Relaxed structures from a DFT study of Ag on Zn's site next to interstitial H in ZnO (P63mc)

They can include metastable forms, forms that only their symmetry keeps from distorting, and reference structures, such as a clean host or a free molecule. Many lattices were held, and may come from another functional. Learned potentials proposed many of the starting structures, and made any amorphous part.

A supercell with the defect (1 Ag, 1 H, 70 O and 69 Zn atoms), relaxed in r2SCAN:
141
Lattice="0 11.2078 -5.2115 8.0885 -8.4059 -5.2115 -8.0885 -8.4059 -5.2115" pbc="T T T"
O -0.001 -9.336 -13.651
O -0.035 -3.715 -13.575
Zn 1.622 -4.672 -13.079
Zn -0.013 -7.476 -12.994
Zn -1.635 -4.682 -12.997
Zn -3.224 -1.896 -13.033
Zn -0.002 -1.848 -12.999
Zn 3.237 -1.847 -12.995
O -3.225 -7.482 -11.076
O 1.618 -4.673 -11.073
O -3.238 -1.866 -11.06
O -4.856 0.922 -11.052
O -1.627 0.94 -11.052
O 4.863 0.941 -11.052
O -0.009 -13.073 -11.042
O -1.616 -10.27 -11.037
O 1.618 -10.283 -11.042
O -0.006 -7.48 -11.025
O 3.241 -7.48 -11.027
O -1.631 -4.681 -11.027
O -0.001 -1.857 -11.024
O 3.236 -1.858 -11.023
O 1.618 0.928 -11.042
Zn 1.619 -12.154 -10.417
Zn -1.628 -12.137 -10.418
Zn 0.005 -9.346 -10.411
Zn -1.629 -6.548 -10.402
Zn 1.618 -6.531 -10.436
Zn -3.242 -3.734 -10.418
Zn 0.003 -3.746 -10.448
Zn 3.232 -3.746 -10.448
Zn -4.85 -0.948 -10.409
Zn -1.629 -0.929 -10.428
Zn 1.618 -0.933 -10.401
Zn 4.862 -0.929 -10.426
Zn -6.472 1.814 -10.363
Zn -3.244 1.872 -10.416
Zn -0.002 1.866 -10.429
Zn 3.238 1.866 -10.428
Zn 6.481 1.872 -10.417
Zn -0.056 -14.923 -10.341
O -4.609 -6.397 -8.559
O 1.617 -6.535 -8.455
O 0.004 -3.742 -8.465
O 3.231 -3.74 -8.464
O -1.613 -0.916 -8.457
O 4.852 -0.914 -8.455
O 0.003 1.876 -8.452
O 3.233 1.872 -8.451
O -1.62 4.659 -8.46
O 1.618 4.675 -8.466
O 4.856 4.657 -8.46
O -1.622 -12.138 -8.441
O 1.618 -12.148 -8.439
O 3.228 -9.351 -8.437
O -3.234 -9.339 -8.447
O 0.007 -9.349 -8.435
O -1.573 -6.54 -8.435
O 4.808 -6.543 -8.435
O -6.472 -3.722 -8.441
O -3.194 -3.675 -8.447
O 6.428 -3.675 -8.446
O -4.851 -0.932 -8.438
O 1.618 -0.932 -8.42
O -6.471 1.828 -8.382
O -3.242 1.867 -8.445
O 6.479 1.869 -8.446
O -4.814 4.693 -8.364
Zn -0.016 -1.882 -7.857
Zn 3.254 -1.88 -7.856
Zn -4.758 -10.356 -7.789
Zn -1.609 -10.274 -7.817
Zn 1.619 -10.286 -7.809
Zn 4.845 -10.271 -7.816
Zn -3.2 -7.469 -7.812
Zn 0.022 -7.478 -7.82
Zn 3.21 -7.481 -7.821
Zn -1.614 -4.672 -7.834
Zn 1.618 -4.67 -7.837
Zn 4.848 -4.675 -7.837
Zn -4.805 -4.599 -7.821
Zn -6.471 -1.856 -7.805
Zn -3.22 -1.831 -7.799
Zn 6.46 -1.831 -7.8
Zn -4.843 0.927 -7.785
Zn -1.615 0.944 -7.833
Zn 1.616 0.946 -7.831
Zn 4.855 0.946 -7.829
Zn -3.215 3.722 -7.788
Zn 0.004 3.748 -7.836
Zn 3.23 3.745 -7.838
Zn -1.635 6.512 -7.821
Zn 1.619 6.526 -7.814
Ag -6.476 -6.852 -7.493
O 1.618 -4.668 -5.856
O 4.86 -4.677 -5.851
O -0.025 -1.887 -5.869
O 3.259 -1.886 -5.868
O -1.63 0.923 -5.868
O 0.005 3.763 -5.869
O 3.231 3.763 -5.87
O -3.234 -7.475 -5.835
O 0.005 -7.477 -5.841
O 3.23 -7.478 -5.842
O 6.47 -7.475 -5.834
O -4.844 -4.668 -5.833
O -1.625 -4.676 -5.85
O -3.237 -1.864 -5.826
O 1.617 0.935 -5.84
O -3.222 3.726 -5.817
O -1.617 6.54 -5.848
O 1.619 6.545 -5.84
O 0.004 9.328 -5.843
O -6.469 -7.486 -5.405
Zn 1.617 -0.961 -5.387
Zn -0.015 1.885 -5.258
Zn 3.248 1.885 -5.257
Zn -1.611 -6.542 -5.225
Zn 1.618 -6.535 -5.227
Zn 4.846 -6.542 -5.225
Zn -0.005 -3.751 -5.233
Zn 3.241 -3.751 -5.23
Zn -3.227 -3.732 -5.206
Zn -4.858 -0.939 -5.201
Zn -1.617 -0.926 -5.216
Zn 4.852 -0.926 -5.216
Zn -3.226 1.858 -5.192
Zn -1.61 4.672 -5.205
Zn 1.618 4.671 -5.21
Zn -0.003 7.456 -5.199
Zn -4.797 -6.515 -5.13
O -0.009 -3.776 -3.252
O 3.244 -3.774 -3.252
O 1.618 -1.183 -3.35
O -0.247 2.013 -3.35
O -3.234 -3.73 -3.229
O -1.62 -0.932 -3.236
H 1.617 -0.243 -3.059
Zn -0.097 -1.952 -2.582
Zn -1.652 0.94 -2.596
Zn -0.05 3.81 -2.604

The perfect crystal (ZnO), relaxed in r2SCAN with the lattice held:
{"group": "Cm", "cell": {"a": 19.781, "b": 16.177, "c": 12.36, "beta": 123.26}, "sites": [["O", "2a", 0.0132, 0, 0.3531], ["O", "2a", 0.0608, 0, 0.7578], ["O", "2a", 0.0846, 0.5, 0.2102], ["O", "2a", 0.1322, 0.5, 0.6149], ["O", "2a", 0.156, 0, 0.0673], ["O", "2a", 0.2036, 0, 0.4721], ["O", "2a", 0.2274, 0.5, 0.9244], ["O", "2a", 0.275, 0.5, 0.3292], ["O", "2a", 0.2989, 0, 0.7816], ["O", "2a", 0.3465, 0, 0.1864], ["O", "2a", 0.3703, 0.5, 0.6388], ["O", "2a", 0.4179, 0.5, 0.0435], ["O", "2a", 0.4417, 0, 0.4959], ["O", "2a", 0.4893, 0, 0.9007], ["O", "4b", 0.0131, 0.2, 0.353], ["O", "4b", 0.0131, 0.4, 0.3531], ["O", "4b", 0.0608, 0.4, 0.7578], ["O", "4b", 0.0608, 0.2, 0.7578], ["O", "4b", 0.0846, 0.3, 0.2102], ["O", "4b", 0.0846, 0.1, 0.2102], ["O", "4b", 0.1322, 0.1, 0.615], ["O", "4b", 0.1322, 0.3, 0.6149], ["O", "4b", 0.156, 0.4, 0.0673], ["O", "4b", 0.156, 0.2, 0.0673], ["O", "4b", 0.2036, 0.2, 0.4721], ["O", "4b", 0.2036, 0.4, 0.4721], ["O", "4b", 0.2274, 0.1, 0.9245], ["O", "4b", 0.2274, 0.3, 0.9245], ["O", "4b", 0.275, 0.1, 0.3292], ["O", "4b", 0.275, 0.3, 0.3292], ["O", "4b", 0.2988, 0.4, 0.7816], ["O", "4b", 0.2988, 0.2, 0.7816], ["O", "4b", 0.3465, 0.2, 0.1864], ["O", "4b", 0.3465, 0.4, 0.1864], ["O", "4b", 0.3703, 0.3, 0.6388], ["O", "4b", 0.3703, 0.1, 0.6388], ["O", "4b", 0.4179, 0.3, 0.0435], ["O", "4b", 0.4179, 0.1, 0.0435], ["O", "4b", 0.4417, 0.4, 0.4959], ["O", "4b", 0.4417, 0.2, 0.4959], ["O", "4b", 0.4893, 0.4, 0.9006], ["O", "4b", 0.4893, 0.2, 0.9007], ["Zn", "2a", 0.0238, 0.5, 0.4523], ["Zn", "2a", 0.0475, 0, 0.9046], ["Zn", "2a", 0.0951, 0, 0.3093], ["Zn", "2a", 0.119, 0.5, 0.7618], ["Zn", "2a", 0.1666, 0.5, 0.1665], ["Zn", "2a", 0.1904, 0, 0.619], ["Zn", "2a", 0.2381, 0, 0.0238], ["Zn", "2a", 0.2618, 0.5, 0.476], ["Zn", "2a", 0.3094, 0.5, 0.8808], ["Zn", "2a", 0.3332, 0, 0.3332], ["Zn", "2a", 0.3808, 0, 0.7378], ["Zn", "2a", 0.4047, 0.5, 0.1904], ["Zn", "2a", 0.4523, 0.5, 0.5951], ["Zn", "2a", 0.4761, 0, 0.0475], ["Zn", "4b", 0.0237, 0.1, 0.4523], ["Zn", "4b", 0.0237, 0.3, 0.4523], ["Zn", "4b", 0.0475, 0.2, 0.9046], ["Zn", "4b", 0.0475, 0.4, 0.9046], ["Zn", "4b", 0.0952, 0.4, 0.3094], ["Zn", "4b", 0.0952, 0.2, 0.3094], ["Zn", "4b", 0.119, 0.3, 0.7618], ["Zn", "4b", 0.119, 0.1, 0.7618], ["Zn", "4b", 0.1665, 0.3, 0.1664], ["Zn", "4b", 0.1666, 0.0999, 0.1665], ["Zn", "4b", 0.1904, 0.2, 0.6189], ["Zn", "4b", 0.1904, 0.4, 0.6189], ["Zn", "4b", 0.238, 0.2, 0.0237], ["Zn", "4b", 0.238, 0.4, 0.0237], ["Zn", "4b", 0.2618, 0.3, 0.476], ["Zn", "4b", 0.2618, 0.1, 0.476], ["Zn", "4b", 0.3094, 0.1, 0.8808], ["Zn", "4b", 0.3094, 0.3, 0.8809], ["Zn", "4b", 0.3332, 0.2, 0.3331], ["Zn", "4b", 0.3332, 0.4, 0.3331], ["Zn", "4b", 0.3808, 0.4, 0.7379], ["Zn", "4b", 0.3809, 0.2, 0.7379], ["Zn", "4b", 0.4047, 0.1, 0.1904], ["Zn", "4b", 0.4047, 0.3, 0.1904], ["Zn", "4b", 0.4523, 0.3, 0.595], ["Zn", "4b", 0.4523, 0.1, 0.5951], ["Zn", "4b", 0.4761, 0.2, 0.0475], ["Zn", "4b", 0.4761, 0.4, 0.0475]]}

A supercell with the defect (1 Ag, 70 O and 69 Zn atoms, charge -1), relaxed in r2SCAN:
140
Lattice="0 11.2078 -5.2115 8.0885 -8.4059 -5.2115 -8.0885 -8.4059 -5.2115" pbc="T T T"
O -0.229 -3.594 -13.758
O -0.026 -9.386 -13.662
Zn -0.011 -7.496 -13.033
Zn -1.633 -4.669 -13.029
Zn -3.236 -1.87 -13.045
Zn -0.009 -1.841 -13.024
Zn 3.243 -1.843 -13.025
Ag 1.609 -4.679 -12.931
O 0.005 -13.055 -11.081
O -1.622 -10.283 -11.052
O 1.618 -10.271 -11.053
O -3.232 -7.468 -11.052
O -3.239 -1.866 -11.061
O -4.836 0.926 -11.089
O -0.005 -7.489 -11.049
O 3.241 -7.489 -11.049
O -1.627 -4.669 -11.048
O -0.008 -1.856 -11.041
O 3.244 -1.856 -11.041
O -1.62 0.943 -11.039
O 1.618 0.933 -11.044
O 4.855 0.943 -11.04
O 1.62 -4.672 -10.65
Zn -6.471 1.86 -10.455
Zn 0 -14.937 -10.447
Zn -1.606 -12.151 -10.405
Zn 1.618 -12.143 -10.422
Zn -0.005 -9.353 -10.421
Zn 1.618 -6.58 -10.395
Zn -1.606 -6.533 -10.427
Zn -3.242 -3.731 -10.436
Zn -0.03 -3.717 -10.391
Zn 3.268 -3.718 -10.392
Zn -4.854 -0.923 -10.42
Zn -1.631 -0.928 -10.424
Zn 1.618 -0.941 -10.422
Zn 4.865 -0.928 -10.424
Zn -3.249 1.874 -10.423
Zn 0 1.866 -10.417
Zn 3.235 1.867 -10.417
Zn 6.485 1.875 -10.424
O -6.469 1.594 -8.554
O -3.241 -9.326 -8.459
O -4.858 -6.532 -8.458
O 4.851 -6.542 -8.45
O -3.233 -3.751 -8.46
O 6.469 -3.75 -8.459
O -6.471 -3.726 -8.463
O -4.827 -0.98 -8.45
O 1.617 4.676 -8.463
O -4.63 4.808 -8.544
O -1.642 -12.095 -8.436
O 1.617 -12.123 -8.444
O -0.004 -9.34 -8.442
O 3.239 -9.341 -8.442
O 1.617 -6.583 -8.395
O -1.616 -6.541 -8.45
O -0.038 -3.718 -8.392
O 3.274 -3.719 -8.392
O -1.618 -0.93 -8.444
O 1.618 -0.937 -8.441
O 4.853 -0.929 -8.445
O -3.229 1.864 -8.446
O 0.006 1.861 -8.438
O 3.23 1.861 -8.438
O 6.466 1.864 -8.447
O -1.577 4.668 -8.437
O 4.81 4.667 -8.437
Zn 1.617 -4.672 -7.904
Zn -4.849 -10.281 -7.844
Zn 1.618 -10.264 -7.813
Zn -1.632 -10.248 -7.805
Zn 4.864 -10.249 -7.805
Zn -3.241 -7.465 -7.832
Zn -0.013 -7.479 -7.798
Zn 3.247 -7.478 -7.797
Zn -4.86 -4.659 -7.835
Zn -1.631 -4.685 -7.8
Zn 4.868 -4.684 -7.8
Zn -6.47 -1.855 -7.824
Zn -3.22 -1.893 -7.817
Zn -0.003 -1.857 -7.804
Zn 3.239 -1.859 -7.807
Zn 6.454 -1.892 -7.817
Zn -4.841 0.909 -7.819
Zn -1.62 0.936 -7.819
Zn 1.618 0.927 -7.816
Zn 4.856 0.937 -7.818
Zn -3.221 3.736 -7.817
Zn 0.018 3.733 -7.822
Zn 3.213 3.733 -7.821
Zn -1.622 6.537 -7.834
Zn 1.619 6.543 -7.833
O -6.472 -7.473 -5.86
O -3.228 -7.481 -5.868
O 6.464 -7.481 -5.869
O -4.859 -4.651 -5.869
O 1.617 -4.671 -5.883
O 1.618 6.548 -5.854
O -0.017 9.332 -5.877
O -0.008 -7.476 -5.823
O 3.243 -7.476 -5.823
O -1.631 -4.681 -5.825
O 4.866 -4.681 -5.825
O -3.231 -1.878 -5.84
O -0.001 -1.862 -5.829
O 3.237 -1.862 -5.83
O -1.62 0.937 -5.841
O 1.618 0.933 -5.84
O -3.225 3.736 -5.836
O 0.009 3.735 -5.844
O 3.227 3.735 -5.843
O -1.614 6.54 -5.849
Zn -4.854 -6.533 -5.233
Zn -1.634 -6.548 -5.193
Zn 1.617 -6.527 -5.234
Zn 4.87 -6.549 -5.193
Zn -3.248 -3.747 -5.194
Zn 0.004 -3.748 -5.243
Zn 3.231 -3.748 -5.243
Zn -4.848 -0.947 -5.21
Zn -1.624 -0.933 -5.218
Zn 1.617 -0.935 -5.211
Zn 4.859 -0.933 -5.218
Zn -3.245 1.872 -5.216
Zn -0.001 1.87 -5.221
Zn 3.237 1.87 -5.22
Zn -1.609 4.675 -5.224
Zn 1.618 4.686 -5.222
Zn 0.002 7.483 -5.209
O 0.003 -3.74 -3.26
O 3.232 -3.739 -3.26
O -3.213 -3.691 -3.225
O -1.613 -0.922 -3.248
O 1.618 -0.934 -3.24
O 0.004 1.874 -3.246
Zn -0.004 -1.877 -2.633
Zn -1.612 0.94 -2.621
Zn 1.616 0.933 -2.619
Zn 0.007 3.746 -2.623
